Relaxed structures: PdSe2

In PdSe2, one Pd atom in 8 was replaced by Sc, Zr or Nb. All runs used one cell of 24 atoms, in which the atoms and the lattice relaxed.

Sc substituting for Pd in PdSe2 (Pa-3), 1 in 8, relaxed in r2SCAN:
{"group": "R-3", "cell": {"a": 8.909, "c": 21.63}, "sites": [["Pd", "3b", 0, 0, 0.5], ["Pd", "9d", 0, 0.5, 0.5], ["Pd", "9e", 0, 0.5, 0], ["Sc", "3a", 0, 0, 0], ["Se", "6c", 0, 0, 0.1953], ["Se", "6c", 0, 0, 0.3051], ["Se", "18f", 0.0176, 0.2589, 0.5647], ["Se", "18f", 0.0211, 0.2691, 0.067]]}

Sc substituting for Pd in PdSe2 (Pa-3), 1 in 8, relaxed in PBEsol:
{"group": "R-3", "cell": {"a": 8.801, "c": 21.236}, "sites": [["Pd", "3b", 0, 0, 0.5], ["Pd", "9d", 0, 0.5, 0.5], ["Pd", "9e", 0, 0.5, 0], ["Sc", "3a", 0, 0, 0], ["Se", "6c", 0, 0, 0.1918], ["Se", "6c", 0, 0, 0.307], ["Se", "18f", 0.0131, 0.256, 0.5639], ["Se", "18f", 0.0164, 0.2673, 0.0662]]}

Sc substituting for Pd in PdSe2 (Pa-3), 1 in 8, relaxed in HSEsol:
{"group": "R-3", "cell": {"a": 8.789, "c": 21.249}, "sites": [["Pd", "3b", 0, 0, 0.5], ["Pd", "9d", 0, 0.5, 0.5], ["Pd", "9e", 0, 0.5, 0], ["Sc", "3a", 0, 0, 0], ["Se", "6c", 0, 0, 0.195], ["Se", "6c", 0, 0, 0.3052], ["Se", "18f", 0.0162, 0.2579, 0.5648], ["Se", "18f", 0.0213, 0.2699, 0.0676]]}

Sc substituting for Pd in PdSe2 (Pa-3), 1 in 8, relaxed in HSE06:
{"group": "R-3", "cell": {"a": 8.885, "c": 21.512}, "sites": [["Pd", "3b", 0, 0, 0.5], ["Pd", "9d", 0, 0.5, 0.5], ["Pd", "9e", 0, 0.5, 0], ["Sc", "3a", 0, 0, 0], ["Se", "6c", 0, 0, 0.1958], ["Se", "6c", 0, 0, 0.3047], ["Se", "18f", 0.0176, 0.259, 0.565], ["Se", "18f", 0.0225, 0.27, 0.0678]]}

Zr substituting for Pd in PdSe2 (Pa-3), 1 in 8, relaxed in r2SCAN:
{"group": "R-3", "cell": {"a": 8.926, "c": 21.546}, "sites": [["Pd", "3b", 0, 0, 0.5], ["Pd", "9d", 0, 0.5, 0.5], ["Pd", "9e", 0, 0.5, 0], ["Se", "6c", 0, 0, 0.1948], ["Se", "6c", 0, 0, 0.305], ["Se", "18f", 0.0145, 0.257, 0.564], ["Se", "18f", 0.0227, 0.2672, 0.0661], ["Zr", "3a", 0, 0, 0]]}

Zr substituting for Pd in PdSe2 (Pa-3), 1 in 8, relaxed in PBEsol:
{"group": "R-3", "cell": {"a": 8.824, "c": 21.072}, "sites": [["Pd", "3b", 0, 0, 0.5], ["Pd", "9d", 0, 0.5, 0.5], ["Pd", "9e", 0, 0.5, 0], ["Se", "6c", 0, 0, 0.1905], ["Se", "6c", 0, 0, 0.3071], ["Se", "18f", 0.0082, 0.253, 0.5628], ["Se", "18f", 0.0168, 0.2653, 0.0654], ["Zr", "3a", 0, 0, 0]]}

Zr substituting for Pd in PdSe2 (Pa-3), 1 in 8, relaxed in HSEsol:
{"group": "R-3", "cell": {"a": 8.802, "c": 21.16}, "sites": [["Pd", "3b", 0, 0, 0.5], ["Pd", "9d", 0, 0.5, 0.5], ["Pd", "9e", 0, 0.5, 0], ["Se", "6c", 0, 0, 0.1943], ["Se", "6c", 0, 0, 0.3051], ["Se", "18f", 0.013, 0.256, 0.5642], ["Se", "18f", 0.0244, 0.2684, 0.0665], ["Zr", "3a", 0, 0, 0]]}

Zr substituting for Pd in PdSe2 (Pa-3), 1 in 8, relaxed in HSE06:
{"group": "R-3", "cell": {"a": 8.896, "c": 21.447}, "sites": [["Pd", "3b", 0, 0, 0.5], ["Pd", "9d", 0, 0.5, 0.5], ["Pd", "9e", 0, 0.5, 0], ["Se", "6c", 0, 0, 0.1953], ["Se", "6c", 0, 0, 0.3047], ["Se", "18f", 0.014, 0.2573, 0.5645], ["Se", "18f", 0.0263, 0.2684, 0.0666], ["Zr", "3a", 0, 0, 0]]}

Nb substituting for Pd in PdSe2 (Pa-3), 1 in 8, relaxed in r2SCAN:
{"group": "R-3", "cell": {"a": 8.872, "c": 21.364}, "sites": [["Nb", "3a", 0, 0, 0], ["Pd", "3b", 0, 0, 0.5], ["Pd", "9d", 0, 0.5, 0.5], ["Pd", "9e", 0, 0.5, 0], ["Se", "6c", 0, 0, 0.1941], ["Se", "6c", 0, 0, 0.3052], ["Se", "18f", 0.0094, 0.2548, 0.5633], ["Se", "18f", 0.0231, 0.2575, 0.0637]]}

Nb substituting for Pd in PdSe2 (Pa-3), 1 in 8, relaxed in PBEsol:
{"group": "R-3", "cell": {"a": 8.769, "c": 20.982}, "sites": [["Nb", "3a", 0, 0, 0], ["Pd", "3b", 0, 0, 0.5], ["Pd", "9d", 0, 0.5, 0.5], ["Pd", "9e", 0, 0.5, 0], ["Se", "6c", 0, 0, 0.1908], ["Se", "6c", 0, 0, 0.3069], ["Se", "18f", 0.0036, 0.2514, 0.5622], ["Se", "18f", 0.0173, 0.2561, 0.0634]]}

Nb substituting for Pd in PdSe2 (Pa-3), 1 in 8, relaxed in HSEsol:
{"group": "R-3", "cell": {"a": 8.75, "c": 20.957}, "sites": [["Nb", "3a", 0, 0, 0], ["Pd", "3b", 0, 0, 0.5], ["Pd", "9d", 0, 0.5, 0.5], ["Pd", "9e", 0, 0.5, 0], ["Se", "6c", 0, 0, 0.1934], ["Se", "6c", 0, 0, 0.3053], ["Se", "18f", 0.0081, 0.2545, 0.5634], ["Se", "18f", 0.0257, 0.2589, 0.064]]}

Nb substituting for Pd in PdSe2 (Pa-3), 1 in 8, relaxed in HSE06:
{"group": "R-3", "cell": {"a": 8.843, "c": 21.236}, "sites": [["Nb", "3a", 0, 0, 0], ["Pd", "3b", 0, 0, 0.5], ["Pd", "9d", 0, 0.5, 0.5], ["Pd", "9e", 0, 0.5, 0], ["Se", "6c", 0, 0, 0.1943], ["Se", "6c", 0, 0, 0.3048], ["Se", "18f", 0.0095, 0.256, 0.5637], ["Se", "18f", 0.028, 0.2589, 0.0638]]}
